Relaxed structures from a DFT study of these cases:
- benzoic acid adsorbed on amorphous SiO2 with 4.1 OH per nm²
- the reaction OH* + PhCOOH → C7H5O2* + H2O (PhCOOH = benzoic acid) on amorphous SiO2 with 4.1 OH per nm²
- the reaction PhCOOH → C7H5O2* + H* (by O-H scission, opening one of the surface's Si-O bonds; PhCOOH = benzoic acid) on amorphous SiO2 with 4.1 OH per nm²

They can include metastable forms and reference structures, such as a clean host or a free molecule. Learned potentials proposed many of the starting structures, and made any amorphous part.

A slab (C7H18O62Si29), relaxed in r2SCAN+rVV10 with the first 34 atoms held:
116
Lattice="12.0481 0 0 -0.1842 12.0409 0 0 0 32.5" pbc="T T F"
H 6.495 8.504 6
H 1.397 2.37 6.221
H 5.891 4.253 6.189
H 11.44 11.547 6.236
O 0.269 11.59 6.618
O 0.771 2.226 6.933
O 8.161 3.645 7.092
H 10.634 4.226 7.212
Si 6.606 3.958 7.436
Si 6.571 8.685 7.449
Si 0.771 0.764 7.654
O 7.192 10.182 7.744
H 2.94 4.14 7.884
Si 9.444 3.98 8.027
O 5.941 2.668 8.148
O 7.549 7.546 8.092
O 5.076 8.57 8.086
O 2.237 0.405 8.21
O 6.488 5.182 8.481
O 9.145 0.083 8.704
O 11.695 0.874 8.784
O 9.067 5.368 8.81
O 3.884 10.753 8.875
O 9.703 2.679 8.951
Si 7.654 6.183 8.968
Si 7.948 10.878 9
Si 3.326 0.06 9.346
Si 10.2 1.178 9.301
Si 4.285 9.267 9.312
O 8.806 9.659 9.647
O 2.968 8.441 9.835
O 6.863 11.426 10.101
O 5.329 9.28 10.562
O 2.308 11.819 10.685
Si 3.017 4.296 9.328
O 3.009 5.891 9.461
O 4.47 1.166 9.662
Si 5.366 2.516 9.669
O 4.387 3.75 9.989
O 1.811 3.58 10.143
O 7.325 6.412 10.539
Si 2.844 7.02 10.575
O 6.531 2.625 10.807
O 10.359 1.097 10.901
Si 9.201 9.475 11.214
O 1.402 6.774 11.281
O 11.739 3.281 11.549
O 10.692 9.99 11.501
O 4.13 7.03 11.578
Si 1.308 3.308 11.66
O 9.003 7.961 11.707
Si 7.114 11.497 11.704
O 9.051 3.189 11.76
Si 10.459 2.37 11.907
Si 4.961 8.4 11.909
O 7.975 0.869 12.033
Si 7.62 2.442 11.998
Si 7.659 7.085 11.965
Si 2.017 0.277 12.144
O 8.184 10.367 12.099
O 1.953 1.911 12.214
O 0.344 11.775 12.397
O 6.407 7.997 12.484
O 1.721 4.564 12.63
O 5.872 11.345 12.73
Si 1.199 6.11 12.758
Si 11.432 10.56 12.819
O 3.982 9.262 12.855
O 7.943 6.073 13.187
O 2.781 11.625 13.267
O 10.723 1.831 13.398
O 11.756 6.087 13.404
O 0.231 9.307 13.384
O 7.146 2.78 13.509
O 1.988 7.189 13.694
O 10.359 11.213 13.872
Si 3.387 10.282 13.961
H 5.499 4.687 14.387
Si 1.192 8.448 14.378
Si 5.962 11.318 14.382
Si 10.312 0.685 14.46
H 3.83 2.859 14.522
H 8.059 10.547 14.6
Si 8.282 6.544 14.725
O 9.758 7.233 14.712
O 8.766 0.963 14.822
O 6.236 0.774 14.946
Si 7.407 1.887 14.872
Si 11.223 6.587 14.882
O 2.301 9.503 14.887
O 7.16 10.326 14.871
O 4.592 10.694 14.939
C 4.616 4.804 15.007
C 3.687 3.779 15.076
H 7.157 8.498 15.092
O 7.192 7.554 15.325
O 0.198 7.738 15.446
H 1.052 1.14 15.514
O 1.845 1.722 15.472
O 8.331 5.221 15.672
C 4.418 5.978 15.728
H 5.159 6.766 15.678
O 11.291 0.784 15.75
C 1.492 2.923 15.903
C 2.535 3.948 15.851
O 11.039 5.364 15.918
H 7.565 3.764 16.044
H 9.239 5.06 15.997
H 11.657 4.609 16.061
H 11.383 1.672 16.156
O 7.353 2.816 16.163
O 0.346 3.149 16.316
C 3.287 6.134 16.522
C 2.339 5.128 16.578
H 3.145 7.043 17.093
H 1.458 5.236 17.197

A slab (C7H18O62Si29), relaxed in r2SCAN+rVV10 with the first 34 atoms held:
116
Lattice="12.0481 0 0 -0.1842 12.0409 0 0 0 32.5" pbc="T T F"
H 6.495 8.504 6
H 1.397 2.37 6.221
H 5.891 4.253 6.189
H 11.44 11.547 6.236
O 0.269 11.59 6.618
O 0.771 2.226 6.933
O 8.161 3.645 7.092
H 10.634 4.226 7.212
Si 6.606 3.958 7.436
Si 6.571 8.685 7.449
Si 0.771 0.764 7.654
O 7.192 10.182 7.744
H 2.94 4.14 7.884
Si 9.444 3.98 8.027
O 5.941 2.668 8.148
O 7.549 7.546 8.092
O 5.076 8.57 8.086
O 2.237 0.405 8.21
O 6.488 5.182 8.481
O 9.145 0.083 8.704
O 11.695 0.874 8.784
O 9.067 5.368 8.81
O 3.884 10.753 8.875
O 9.703 2.679 8.951
Si 7.654 6.183 8.968
Si 7.948 10.878 9
Si 3.326 0.06 9.346
Si 10.2 1.178 9.301
Si 4.285 9.267 9.312
O 8.806 9.659 9.647
O 2.968 8.441 9.835
O 6.863 11.426 10.101
O 5.329 9.28 10.562
O 2.308 11.819 10.685
Si 3.019 4.295 9.325
O 3.031 5.892 9.445
O 4.471 1.163 9.661
Si 5.365 2.514 9.666
O 4.383 3.744 9.993
O 1.808 3.59 10.142
O 7.329 6.411 10.541
Si 2.854 7.014 10.561
O 6.532 2.628 10.799
O 10.356 1.099 10.902
O 1.406 6.756 11.25
Si 9.2 9.479 11.217
O 11.738 3.278 11.548
O 10.684 10 11.516
O 4.133 7.025 11.573
Si 1.305 3.305 11.657
O 9.006 7.963 11.709
Si 7.111 11.498 11.704
O 9.047 3.192 11.757
Si 10.455 2.37 11.913
Si 4.964 8.396 11.907
O 7.967 0.871 12.03
Si 7.617 2.445 11.992
Si 7.666 7.084 11.967
Si 2.009 0.274 12.145
O 8.171 10.36 12.099
O 1.959 1.912 12.212
O 0.338 11.776 12.4
O 6.407 7.986 12.488
O 1.727 4.561 12.63
Si 1.2 6.111 12.73
O 5.865 11.346 12.728
Si 11.408 10.581 12.843
O 3.988 9.256 12.856
O 7.957 6.072 13.19
O 2.785 11.623 13.261
O 10.708 1.849 13.408
O 11.752 6.094 13.359
O 0.2 9.321 13.415
O 7.122 2.789 13.495
O 1.979 7.2 13.661
O 10.324 11.241 13.873
Si 3.381 10.275 13.955
H 4.212 3.533 14.288
H 5.584 5.558 14.41
Si 1.181 8.446 14.371
Si 5.951 11.324 14.378
Si 10.302 0.716 14.493
H 8.055 10.596 14.637
Si 8.304 6.524 14.732
O 9.783 7.198 14.736
O 8.727 0.966 14.802
O 6.187 0.793 14.929
Si 7.38 1.893 14.858
Si 11.249 6.551 14.858
O 2.301 9.49 14.88
O 7.154 10.35 14.882
O 4.582 10.695 14.938
C 3.938 4.322 14.982
C 4.71 5.47 15.042
H 7.197 8.485 15.095
H 3.389 1.918 15.328
O 7.222 7.543 15.334
O 2.423 1.87 15.378
O 0.215 7.699 15.44
C 1.898 3.054 15.684
O 8.348 5.193 15.669
O 11.214 0.83 15.801
C 2.778 4.228 15.757
O 11.115 5.276 15.844
H 11.773 1.623 15.904
O 0.689 3.11 15.893
H 11.762 4.537 15.853
C 4.349 6.51 15.894
H 4.975 7.391 15.945
H 7.534 3.76 16.042
H 9.255 4.994 15.967
O 7.272 2.823 16.148
C 2.41 5.28 16.601
C 3.206 6.41 16.678
H 1.516 5.192 17.206
H 2.93 7.22 17.343

A slab (C7H18O62Si29), relaxed in r2SCAN+rVV10 with the first 34 atoms held:
116
Lattice="12.0481 0 0 -0.1842 12.0409 0 0 0 32.5" pbc="T T F"
H 6.495 8.504 6
H 1.397 2.37 6.221
H 5.891 4.253 6.189
H 11.44 11.547 6.236
O 0.269 11.59 6.618
O 0.771 2.226 6.933
O 8.161 3.645 7.092
H 10.634 4.226 7.212
Si 6.606 3.958 7.436
Si 6.571 8.685 7.449
Si 0.771 0.764 7.654
O 7.192 10.182 7.744
H 2.94 4.14 7.884
Si 9.444 3.98 8.027
O 5.941 2.668 8.148
O 7.549 7.546 8.092
O 5.076 8.57 8.086
O 2.237 0.405 8.21
O 6.488 5.182 8.481
O 9.145 0.083 8.704
O 11.695 0.874 8.784
O 9.067 5.368 8.81
O 3.884 10.753 8.875
O 9.703 2.679 8.951
Si 7.654 6.183 8.968
Si 7.948 10.878 9
Si 3.326 0.06 9.346
Si 10.2 1.178 9.301
Si 4.285 9.267 9.312
O 8.806 9.659 9.647
O 2.968 8.441 9.835
O 6.863 11.426 10.101
O 5.329 9.28 10.562
O 2.308 11.819 10.685
Si 3.018 4.297 9.328
O 3.011 5.892 9.461
O 4.47 1.166 9.662
Si 5.366 2.516 9.669
O 4.387 3.75 9.989
O 1.811 3.584 10.146
O 7.324 6.413 10.538
Si 2.846 7.02 10.575
O 6.53 2.625 10.808
O 10.358 1.097 10.901
Si 9.201 9.474 11.214
O 1.405 6.771 11.285
O 11.739 3.282 11.548
O 10.692 9.989 11.501
O 4.132 7.03 11.578
Si 1.308 3.309 11.663
O 9.003 7.96 11.707
Si 7.114 11.497 11.704
O 9.051 3.188 11.76
Si 10.459 2.37 11.906
Si 4.962 8.401 11.91
O 7.974 0.869 12.035
Si 7.619 2.442 11.999
Si 7.658 7.085 11.964
Si 2.016 0.278 12.144
O 8.185 10.367 12.1
O 1.953 1.911 12.215
O 0.343 11.777 12.394
O 6.409 8 12.483
O 1.719 4.562 12.639
O 5.871 11.344 12.728
Si 1.199 6.11 12.762
Si 11.433 10.56 12.817
O 3.981 9.262 12.855
O 7.94 6.07 13.184
O 2.777 11.624 13.268
O 10.726 1.831 13.397
O 11.754 6.091 13.405
O 0.236 9.309 13.38
O 7.148 2.781 13.511
O 1.987 7.188 13.7
O 10.359 11.212 13.872
Si 3.387 10.282 13.961
Si 1.192 8.449 14.379
Si 5.964 11.316 14.38
Si 10.316 0.685 14.46
H 5.512 4.764 14.496
H 3.859 2.922 14.577
H 8.057 10.528 14.579
Si 8.276 6.54 14.722
O 9.75 7.238 14.709
O 8.772 0.967 14.826
O 6.242 0.771 14.945
Si 7.411 1.886 14.873
Si 11.217 6.595 14.88
O 2.301 9.503 14.889
O 7.16 10.321 14.866
O 4.592 10.695 14.938
C 3.694 3.835 15.136
C 4.616 4.869 15.098
H 7.142 8.486 15.089
O 7.179 7.544 15.322
O 0.19 7.746 15.444
H 1.08 1.165 15.504
O 1.865 1.756 15.477
O 11.303 0.786 15.744
O 8.333 5.218 15.669
C 4.395 6.033 15.829
H 5.132 6.824 15.804
C 1.492 2.95 15.909
C 2.525 3.986 15.888
O 11.033 5.375 15.921
H 7.567 3.76 16.047
H 9.241 5.064 15.997
H 11.397 1.677 16.142
H 11.647 4.616 16.057
O 7.348 2.814 16.165
O 0.337 3.16 16.304
C 2.303 5.158 16.621
C 3.243 6.172 16.597
H 1.408 5.254 17.222
H 3.08 7.074 17.174

A slab (C7H18O62Si29), relaxed in r2SCAN+rVV10 with the first 34 atoms held:
116
Lattice="12.0481 0 0 -0.1842 12.0409 0 0 0 32.5" pbc="T T F"
H 6.495 8.504 6
H 1.397 2.37 6.221
H 5.891 4.253 6.189
H 11.44 11.547 6.236
O 0.269 11.59 6.618
O 0.771 2.226 6.933
O 8.161 3.645 7.092
H 10.634 4.226 7.212
Si 6.606 3.958 7.436
Si 6.571 8.685 7.449
Si 0.771 0.764 7.654
O 7.192 10.182 7.744
H 2.94 4.14 7.884
Si 9.444 3.98 8.027
O 5.941 2.668 8.148
O 7.549 7.546 8.092
O 5.076 8.57 8.086
O 2.237 0.405 8.21
O 6.488 5.182 8.481
O 9.145 0.083 8.704
O 11.695 0.874 8.784
O 9.067 5.368 8.81
O 3.884 10.753 8.875
O 9.703 2.679 8.951
Si 7.654 6.183 8.968
Si 7.948 10.878 9
Si 3.326 0.06 9.346
Si 10.2 1.178 9.301
Si 4.285 9.267 9.312
O 8.806 9.659 9.647
O 2.968 8.441 9.835
O 6.863 11.426 10.101
O 5.329 9.28 10.562
O 2.308 11.819 10.685
Si 3.013 4.298 9.332
O 3.005 5.892 9.473
O 4.471 1.165 9.662
Si 5.365 2.516 9.67
O 4.384 3.748 9.989
O 1.804 3.592 10.15
O 7.313 6.419 10.534
Si 2.842 7.025 10.582
O 6.525 2.621 10.817
O 10.352 1.093 10.901
Si 9.195 9.468 11.214
O 1.4 6.803 11.292
O 11.726 3.279 11.547
O 10.682 9.992 11.49
O 4.126 7.035 11.588
Si 1.292 3.321 11.667
O 8.995 7.955 11.711
Si 7.111 11.489 11.705
O 9.046 3.179 11.772
Si 10.456 2.359 11.915
Si 4.956 8.407 11.913
O 7.973 0.858 12.034
Si 7.618 2.43 12.007
Si 7.648 7.081 11.963
Si 2.008 0.291 12.135
O 8.178 10.356 12.104
O 1.946 1.922 12.207
O 0.335 11.789 12.361
O 6.401 7.997 12.493
O 1.68 4.586 12.634
O 5.87 11.332 12.733
Si 1.169 6.131 12.76
O 3.968 9.274 12.849
Si 11.434 10.572 12.796
O 7.921 6.039 13.162
O 0.252 9.319 13.331
O 2.769 11.649 13.27
O 10.728 1.817 13.402
O 11.709 6.161 13.369
O 7.145 2.753 13.521
O 1.964 7.186 13.725
H 4.504 2.44 13.797
O 10.381 11.213 13.87
H 5.429 4.722 13.979
Si 3.373 10.296 13.955
Si 1.177 8.474 14.362
Si 5.965 11.28 14.385
Si 10.323 0.678 14.475
C 4.041 3.157 14.463
H 8.022 10.398 14.527
C 4.562 4.443 14.565
Si 8.253 6.458 14.714
O 9.696 7.219 14.705
O 8.775 0.953 14.829
Si 7.41 1.857 14.883
Si 11.191 6.638 14.858
O 2.282 9.524 14.882
O 7.131 10.25 14.865
O 4.574 10.696 14.939
O 6.257 0.729 14.961
H 2.541 1.773 15.141
H 7.023 8.31 15.148
C 2.932 2.78 15.214
C 3.974 5.364 15.417
O 7.101 7.367 15.363
O 0.144 7.807 15.425
H 4.379 6.364 15.505
O 8.414 5.105 15.604
O 11.271 0.759 15.782
O 11.143 5.383 15.886
H 9.319 4.992 15.95
C 2.329 3.7 16.053
H 7.586 3.712 16.063
O 7.339 2.774 16.184
C 2.845 4.995 16.156
H 11.092 1.448 16.425
H 1.465 3.429 16.647
H 11.833 5.371 16.591
C 2.16 5.942 17.043
O 2.803 7.106 17.201
O 1.09 5.73 17.599
H 2.243 7.66 17.765

A slab (C7H18O62Si29), relaxed in r2SCAN+rVV10 with the first 34 atoms held:
116
Lattice="12.0481 0 0 -0.1842 12.0409 0 0 0 32.5" pbc="T T F"
H 6.495 8.504 6
H 1.397 2.37 6.221
H 5.891 4.253 6.189
H 11.44 11.547 6.236
O 0.269 11.59 6.618
O 0.771 2.226 6.933
O 8.161 3.645 7.092
H 10.634 4.226 7.212
Si 6.606 3.958 7.436
Si 6.571 8.685 7.449
Si 0.771 0.764 7.654
O 7.192 10.182 7.744
H 2.94 4.14 7.884
Si 9.444 3.98 8.027
O 5.941 2.668 8.148
O 7.549 7.546 8.092
O 5.076 8.57 8.086
O 2.237 0.405 8.21
O 6.488 5.182 8.481
O 9.145 0.083 8.704
O 11.695 0.874 8.784
O 9.067 5.368 8.81
O 3.884 10.753 8.875
O 9.703 2.679 8.951
Si 7.654 6.183 8.968
Si 7.948 10.878 9
Si 3.326 0.06 9.346
Si 10.2 1.178 9.301
Si 4.285 9.267 9.312
O 8.806 9.659 9.647
O 2.968 8.441 9.835
O 6.863 11.426 10.101
O 5.329 9.28 10.562
O 2.308 11.819 10.685
Si 3.013 4.297 9.331
O 3.008 5.892 9.466
O 4.47 1.166 9.662
Si 5.365 2.517 9.67
O 4.384 3.75 9.986
O 1.81 3.592 10.162
O 7.321 6.414 10.538
Si 2.85 7.022 10.578
O 6.523 2.633 10.816
O 10.363 1.097 10.898
Si 9.197 9.47 11.214
O 1.411 6.784 11.293
O 10.691 9.979 11.488
O 11.734 3.283 11.56
O 4.133 7.036 11.584
Si 1.301 3.313 11.677
O 9 7.956 11.709
Si 7.117 11.496 11.706
O 9.048 3.193 11.753
Si 10.452 2.368 11.904
Si 4.964 8.406 11.913
O 7.986 0.869 12.001
Si 7.622 2.438 11.997
Si 7.655 7.082 11.966
Si 2.01 0.283 12.138
O 8.187 10.366 12.103
O 1.949 1.916 12.228
O 0.333 11.783 12.355
O 6.41 8.004 12.487
O 1.7 4.567 12.658
O 5.885 11.36 12.749
Si 1.186 6.116 12.76
Si 11.459 10.545 12.787
O 3.984 9.271 12.859
O 7.93 6.061 13.183
O 0.292 9.297 13.308
O 2.754 11.624 13.272
O 10.7 1.812 13.39
O 11.724 6.141 13.365
O 7.178 2.737 13.525
O 1.986 7.16 13.73
O 10.426 11.168 13.892
Si 3.375 10.287 13.961
Si 10.338 0.643 14.444
Si 1.191 8.449 14.361
Si 5.956 11.31 14.402
Si 8.235 6.513 14.731
O 9.7 7.24 14.723
H 8.025 10.508 14.686
O 8.766 0.817 14.761
Si 11.181 6.623 14.845
Si 7.469 1.82 14.861
O 2.298 9.495 14.891
O 7.113 10.275 14.895
O 4.567 10.715 14.944
O 6.254 0.758 14.995
H 7.043 8.407 15.117
O 7.107 7.467 15.353
O 0.15 7.781 15.411
O 11.286 0.854 15.743
O 8.347 5.192 15.676
H 11.472 1.803 15.921
H 11.715 4.639 15.911
H 1.704 5.447 15.873
O 11.062 5.373 15.863
H 1.129 0.998 16.034
O 0.508 3.194 15.973
H 7.708 3.703 15.996
H 9.271 5.042 15.961
O 1.95 1.506 16.209
O 7.579 2.743 16.155
C 1.661 2.8 16.195
C 2.64 5.063 16.253
H 3.58 6.988 16.315
C 2.79 3.691 16.472
C 3.687 5.929 16.514
C 3.994 3.193 16.978
C 4.877 5.434 17.039
H 4.113 2.13 17.139
H 5.695 6.112 17.245
C 5.021 4.072 17.284
H 5.944 3.687 17.694

A slab (C7H18O62Si29), relaxed in r2SCAN+rVV10 with the first 34 atoms held:
116
Lattice="12.0481 0 0 -0.1842 12.0409 0 0 0 32.5" pbc="T T F"
H 6.495 8.504 6
H 1.397 2.37 6.221
H 5.891 4.253 6.189
H 11.44 11.547 6.236
O 0.269 11.59 6.618
O 0.771 2.226 6.933
O 8.161 3.645 7.092
H 10.634 4.226 7.212
Si 6.606 3.958 7.436
Si 6.571 8.685 7.449
Si 0.771 0.764 7.654
O 7.192 10.182 7.744
H 2.94 4.14 7.884
Si 9.444 3.98 8.027
O 5.941 2.668 8.148
O 7.549 7.546 8.092
O 5.076 8.57 8.086
O 2.237 0.405 8.21
O 6.488 5.182 8.481
O 9.145 0.083 8.704
O 11.695 0.874 8.784
O 9.067 5.368 8.81
O 3.884 10.753 8.875
O 9.703 2.679 8.951
Si 7.654 6.183 8.968
Si 7.948 10.878 9
Si 3.326 0.06 9.346
Si 10.2 1.178 9.301
Si 4.285 9.267 9.312
O 8.806 9.659 9.647
O 2.968 8.441 9.835
O 6.863 11.426 10.101
O 5.329 9.28 10.562
O 2.308 11.819 10.685
Si 3.013 4.291 9.331
O 2.996 5.887 9.466
O 4.47 1.166 9.662
Si 5.367 2.517 9.67
O 4.386 3.75 9.987
O 1.811 3.574 10.155
O 7.321 6.416 10.536
Si 2.847 7.021 10.575
O 6.535 2.624 10.803
O 10.361 1.095 10.902
Si 9.199 9.471 11.214
O 1.407 6.799 11.291
O 10.69 9.985 11.497
O 11.738 3.273 11.562
O 4.134 7.027 11.575
Si 1.305 3.307 11.673
O 8.999 7.959 11.71
Si 7.114 11.497 11.702
O 9.053 3.183 11.775
Si 10.458 2.36 11.919
Si 4.961 8.397 11.908
O 7.98 0.866 12.019
Si 7.617 2.439 12.002
Si 7.653 7.082 11.964
Si 2.016 0.276 12.145
O 8.184 10.365 12.102
O 1.955 1.91 12.23
O 0.342 11.773 12.386
O 6.408 8.002 12.488
O 1.702 4.575 12.635
O 5.871 11.341 12.727
Si 1.185 6.121 12.754
O 3.97 9.257 12.848
Si 11.434 10.557 12.81
O 7.945 6.063 13.176
O 2.776 11.625 13.276
O 10.729 1.818 13.411
O 11.722 6.146 13.357
O 0.239 9.303 13.367
O 7.142 2.753 13.511
O 1.979 7.165 13.729
O 10.361 11.199 13.873
Si 3.38 10.272 13.96
Si 1.184 8.445 14.377
Si 5.958 11.302 14.377
Si 10.296 0.678 14.461
H 3.849 3.215 14.505
H 8.041 10.503 14.482
O 5.485 5.112 14.738
Si 8.222 6.498 14.724
O 9.7 7.206 14.736
O 8.738 0.915 14.795
Si 11.187 6.611 14.841
O 7.169 10.307 14.848
Si 7.393 1.865 14.868
O 2.289 9.501 14.888
O 4.592 10.668 14.936
O 6.221 0.75 14.959
H 7.191 8.515 15.084
H 1.894 1.832 15.215
C 3.192 3.54 15.303
O 7.16 7.568 15.323
O 0.154 7.757 15.431
C 4.64 5.542 15.499
C 2.11 2.773 15.705
O 8.29 5.21 15.708
O 11.239 0.883 15.765
O 11.068 5.337 15.842
H 5.577 7.137 15.784
C 3.451 4.763 15.926
H 7.486 3.74 16.027
H 9.194 5.014 16.006
H 11.858 4.835 16.091
O 4.707 6.753 16.054
O 7.377 2.779 16.171
H 11.197 0.219 16.455
C 1.302 3.205 16.755
C 2.631 5.207 16.963
H 0.467 2.592 17.07
C 1.569 4.418 17.388
H 2.843 6.153 17.441
H 0.951 4.746 18.216

A slab (C7H16O61Si29), relaxed in r2SCAN+rVV10 with the first 34 atoms held:
113
Lattice="12.0481 0 0 -0.1842 12.0409 0 0 0 32.5" pbc="T T F"
H 6.495 8.504 6
H 1.397 2.37 6.221
H 5.891 4.253 6.189
H 11.44 11.547 6.236
O 0.269 11.59 6.618
O 0.771 2.226 6.933
O 8.161 3.645 7.092
H 10.634 4.226 7.212
Si 6.606 3.958 7.436
Si 6.571 8.685 7.449
Si 0.771 0.764 7.654
O 7.192 10.182 7.744
H 2.94 4.14 7.884
Si 9.444 3.98 8.027
O 5.941 2.668 8.148
O 7.549 7.546 8.092
O 5.076 8.57 8.086
O 2.237 0.405 8.21
O 6.488 5.182 8.481
O 9.145 0.083 8.704
O 11.695 0.874 8.784
O 9.067 5.368 8.81
O 3.884 10.753 8.875
O 9.703 2.679 8.951
Si 7.654 6.183 8.968
Si 7.948 10.878 9
Si 3.326 0.06 9.346
Si 10.2 1.178 9.301
Si 4.285 9.267 9.312
O 8.806 9.659 9.647
O 2.968 8.441 9.835
O 6.863 11.426 10.101
O 5.329 9.28 10.562
O 2.308 11.819 10.685
Si 3.013 4.295 9.331
O 2.999 5.89 9.466
O 4.468 1.166 9.658
Si 5.362 2.515 9.668
O 4.385 3.751 9.986
O 1.808 3.585 10.154
O 7.323 6.418 10.535
Si 2.846 7.023 10.576
O 6.522 2.613 10.81
O 10.347 1.096 10.901
Si 9.203 9.472 11.215
O 1.4 6.798 11.284
O 11.726 3.282 11.543
O 10.688 9.994 11.514
O 4.133 7.027 11.576
Si 1.296 3.31 11.669
O 9.004 7.959 11.713
Si 7.11 11.49 11.704
O 9.03 3.188 11.753
Si 10.441 2.377 11.896
Si 4.964 8.398 11.909
Si 7.604 2.436 12.008
Si 7.66 7.08 11.964
Si 2.015 0.278 12.147
O 7.963 0.862 12.056
O 8.184 10.362 12.1
O 1.943 1.913 12.219
O 0.338 11.783 12.401
O 6.41 7.991 12.49
O 1.684 4.579 12.638
Si 1.167 6.129 12.749
O 5.866 11.311 12.719
O 3.977 9.258 12.844
Si 11.421 10.577 12.834
O 7.945 6.039 13.162
O 2.776 11.616 13.266
O 10.693 1.845 13.389
O 11.708 6.136 13.366
O 0.211 9.318 13.401
O 7.129 2.775 13.518
O 1.951 7.175 13.725
O 10.329 11.25 13.86
Si 3.381 10.271 13.959
Si 1.172 8.464 14.396
Si 5.966 11.266 14.369
Si 10.272 0.714 14.456
H 8.032 10.383 14.488
Si 8.25 6.43 14.723
O 9.708 7.163 14.755
O 6.243 0.72 14.929
O 8.76 1.023 14.883
Si 7.359 1.881 14.88
Si 11.207 6.606 14.862
O 2.319 9.473 14.884
O 7.148 10.255 14.852
O 4.589 10.671 14.938
H 0.414 2.985 15.223
H 7.024 8.287 15.156
H 2.34 4.564 15.354
O 7.113 7.348 15.378
O 0.165 7.745 15.453
O 8.377 5.062 15.601
C 1.356 2.676 15.66
C 2.43 3.552 15.733
O 11.233 0.957 15.751
O 11.135 5.322 15.869
C 0.404 0.381 15.994
H 9.27 4.914 15.953
C 1.502 1.362 16.114
H 7.495 3.712 16.085
O 0.343 11.229 16.094
O 7.177 2.791 16.179
C 3.642 3.127 16.268
H 4.481 3.809 16.325
H 11.915 5.019 16.342
C 2.726 0.932 16.63
C 3.79 1.817 16.716
H 2.64 11.945 16.956
H 4.744 1.493 17.111
